Relaxed point defects in Rb6Na2Nb2O9 (P-1)

Each is one defect in a periodic cell, named by the atoms that it adds and removes. Nearby atoms may have rearranged, and its site needn't be the most stable one. Unless it was free, the lattice is the bulk crystal's, which may come from another functional.

One interstitial O atom (Na2Nb2O10Rb6), relaxed in LDA with the lattice free:
20
Lattice="6.2121 -0.2125 -0.1864 4.7464 5.8554 -0.485 6.1639 13.9317 8.2507" pbc="T T T"
O 5.092 5.643 0.031
Rb 6.755 2.162 0.338
Rb 8.827 5.919 0.946
O 9.054 8.751 1.276
O 12.437 9.753 1.903
Na 5.631 4.871 1.984
O 6.912 7.269 2.309
Nb 7.703 8.928 2.546
O 8.754 10.865 3.14
Rb 4.562 7.875 3.57
Rb 12.346 11.654 3.97
O 8.154 8.663 4.399
Nb 9.205 10.601 4.993
O 9.995 12.26 5.23
O 4.471 9.775 5.636
Na 11.277 14.657 5.556
O 7.854 10.777 6.264
Rb 8.081 13.61 6.593
Rb 10.153 17.367 7.201
O 11.816 13.885 7.508
